Relaxed surfaces of TmNi4In (F-43m)

Miller indices refer to the conventional cell with roughly a = 6.9 Å. A slab's termination, or an adsorbate's site, needn't be the most stable one. Unless it was free, the lattice is the bulk crystal's, which may come from another functional.

A (100) slab with C added as an adsorbate (1 C, 6 In, 24 Ni and 6 Tm atoms), relaxed in RPBE with the first 25 atoms held:
37
Lattice="7.0907 0 0 0 7.0907 0 0 0 25.9361" pbc="T T F"
Tm 0 0 6.685
Ni 4.532 0.706 7.437
Ni 6.386 2.561 7.425
Ni 0.705 4.53 7.425
Ni 2.559 6.384 7.437
In 2.093 2.088 7.741
In 4.998 5.003 7.741
Ni 4.452 2.65 9.018
Ni 2.639 4.441 9.018
Ni 6.23 0.875 9.181
Ni 0.861 6.216 9.181
Tm 3.545 0 9.899
Tm 0 3.545 9.889
Ni 2.685 2.651 10.797
Ni 4.406 4.44 10.797
Ni 0.896 0.86 10.899
Ni 6.194 6.23 10.899
In 5.304 1.773 11.718
In 1.786 5.318 11.718
Ni 0.896 2.685 12.537
Ni 6.194 4.406 12.537
Ni 2.685 0.894 12.639
Ni 4.406 6.197 12.639
Tm 0 0 13.547
Tm 3.545 3.545 13.537
Ni 4.472 0.883 14.284
Ni 6.246 2.653 14.262
Ni 0.823 4.447 14.31
Ni 2.64 6.181 14.399
In 5.121 5.498 15.582
In 2.524 1.373 15.896
Ni 4.588 2.921 16.003
Ni 2.588 4.304 16.004
Ni 5.993 0.897 16.122
Ni 0.802 6.224 16.129
C 0.537 0.822 16.807
Tm 0.165 3.297 16.767

A (100) slab with C added as an adsorbate (1 C, 6 In, 24 Ni and 6 Tm atoms), relaxed in RPBE with the first 25 atoms held:
37
Lattice="7.0907 0 0 0 7.0907 0 0 0 25.9361" pbc="T T F"
Tm 0 0 6.685
Ni 4.532 0.706 7.437
Ni 6.386 2.561 7.425
Ni 0.705 4.53 7.425
Ni 2.559 6.384 7.437
In 2.093 2.088 7.741
In 4.998 5.003 7.741
Ni 4.452 2.65 9.018
Ni 2.639 4.441 9.018
Ni 6.23 0.875 9.181
Ni 0.861 6.216 9.181
Tm 3.545 0 9.899
Tm 0 3.545 9.889
Ni 2.685 2.651 10.797
Ni 4.406 4.44 10.797
Ni 0.896 0.86 10.899
Ni 6.194 6.23 10.899
In 5.304 1.773 11.718
In 1.786 5.318 11.718
Ni 0.896 2.685 12.537
Ni 6.194 4.406 12.537
Ni 2.685 0.894 12.639
Ni 4.406 6.197 12.639
Tm 0 0 13.547
Tm 3.545 3.545 13.537
Ni 6.258 2.682 14.185
Ni 0.847 4.428 14.213
Ni 2.618 6.22 14.407
Ni 4.404 0.916 14.455
C 5.221 2.173 15.594
In 2.03 1.477 15.757
In 4.886 5.747 15.882
Ni 2.407 4.375 16.009
Ni 0.662 6.061 16.003
Ni 6.445 0.926 16.155
Ni 4.213 3.142 16.668
Tm 6.995 3.577 16.787

A (100) slab (6 In, 24 Ni and 6 Tm atoms), relaxed in RPBE with the first 25 atoms held:
36
Lattice="7.0907 0 0 0 7.0907 0 0 0 25.9361" pbc="T T F"
Tm 0 0 6.685
Ni 4.532 0.706 7.437
Ni 6.386 2.561 7.425
Ni 0.705 4.53 7.425
Ni 2.559 6.384 7.437
In 2.093 2.088 7.741
In 4.998 5.003 7.741
Ni 4.452 2.65 9.018
Ni 2.639 4.441 9.018
Ni 6.23 0.875 9.181
Ni 0.861 6.216 9.181
Tm 3.545 0 9.899
Tm 0 3.545 9.889
Ni 2.685 2.651 10.797
Ni 4.406 4.44 10.797
Ni 0.896 0.86 10.899
Ni 6.194 6.23 10.899
In 5.304 1.773 11.718
In 1.786 5.318 11.718
Ni 0.896 2.685 12.537
Ni 6.194 4.406 12.537
Ni 2.685 0.894 12.639
Ni 4.406 6.197 12.639
Tm 0 0 13.547
Tm 3.545 3.545 13.537
Ni 6.23 2.671 14.253
Ni 0.861 4.42 14.253
Ni 4.454 0.896 14.417
Ni 2.638 6.193 14.417
In 2.095 1.455 15.694
In 5.003 5.629 15.686
Ni 6.389 0.985 16.01
Ni 4.534 2.838 15.997
Ni 2.559 4.25 15.997
Ni 0.705 6.104 16.01
Tm 0.003 3.543 16.75

A (100) slab with O added as an adsorbate (6 In, 24 Ni, 1 O and 6 Tm atoms), relaxed in RPBE with the first 25 atoms held:
37
Lattice="7.0907 0 0 0 7.0907 0 0 0 25.9361" pbc="T T F"
Tm 0 0 6.685
Ni 4.532 0.706 7.437
Ni 6.386 2.561 7.425
Ni 0.705 4.53 7.425
Ni 2.559 6.384 7.437
In 2.093 2.088 7.741
In 4.998 5.003 7.741
Ni 4.452 2.65 9.018
Ni 2.639 4.441 9.018
Ni 6.23 0.875 9.181
Ni 0.861 6.216 9.181
Tm 3.545 0 9.899
Tm 0 3.545 9.889
Ni 2.685 2.651 10.797
Ni 4.406 4.44 10.797
Ni 0.896 0.86 10.899
Ni 6.194 6.23 10.899
In 5.304 1.773 11.718
In 1.786 5.318 11.718
Ni 0.896 2.685 12.537
Ni 6.194 4.406 12.537
Ni 2.685 0.894 12.639
Ni 4.406 6.197 12.639
Tm 0 0 13.547
Tm 3.545 3.545 13.537
Ni 6.226 2.667 14.304
Ni 0.857 4.418 14.271
Ni 4.465 0.908 14.376
Ni 2.641 6.199 14.379
In 2.047 1.511 15.582
In 5.054 5.586 15.582
Ni 2.619 4.282 15.95
Ni 0.735 6.165 15.965
Ni 6.283 0.9 16.187
Ni 4.451 2.737 16.175
Tm 0.04 3.582 16.89
O 5.725 2.183 17.462

A (100) slab with O added as an adsorbate (6 In, 24 Ni, 1 O and 6 Tm atoms), relaxed in RPBE with the first 25 atoms held:
37
Lattice="7.0907 0 0 0 7.0907 0 0 0 25.9361" pbc="T T F"
Tm 0 0 6.685
Ni 4.532 0.706 7.437
Ni 6.386 2.561 7.425
Ni 0.705 4.53 7.425
Ni 2.559 6.384 7.437
In 2.093 2.088 7.741
In 4.998 5.003 7.741
Ni 4.452 2.65 9.018
Ni 2.639 4.441 9.018
Ni 6.23 0.875 9.181
Ni 0.861 6.216 9.181
Tm 3.545 0 9.899
Tm 0 3.545 9.889
Ni 2.685 2.651 10.797
Ni 4.406 4.44 10.797
Ni 0.896 0.86 10.899
Ni 6.194 6.23 10.899
In 5.304 1.773 11.718
In 1.786 5.318 11.718
Ni 0.896 2.685 12.537
Ni 6.194 4.406 12.537
Ni 2.685 0.894 12.639
Ni 4.406 6.197 12.639
Tm 0 0 13.547
Tm 3.545 3.545 13.537
Ni 6.241 2.669 14.288
Ni 0.852 4.436 14.267
Ni 4.464 0.878 14.409
Ni 2.616 6.22 14.384
In 2.038 1.49 15.651
In 4.869 5.615 15.689
Ni 6.362 1 16.033
Ni 4.5 2.773 15.981
Ni 2.562 4.219 15.968
Ni 0.845 6.173 16.054
Tm 7.051 3.646 16.879
O 6.524 5.617 17.24
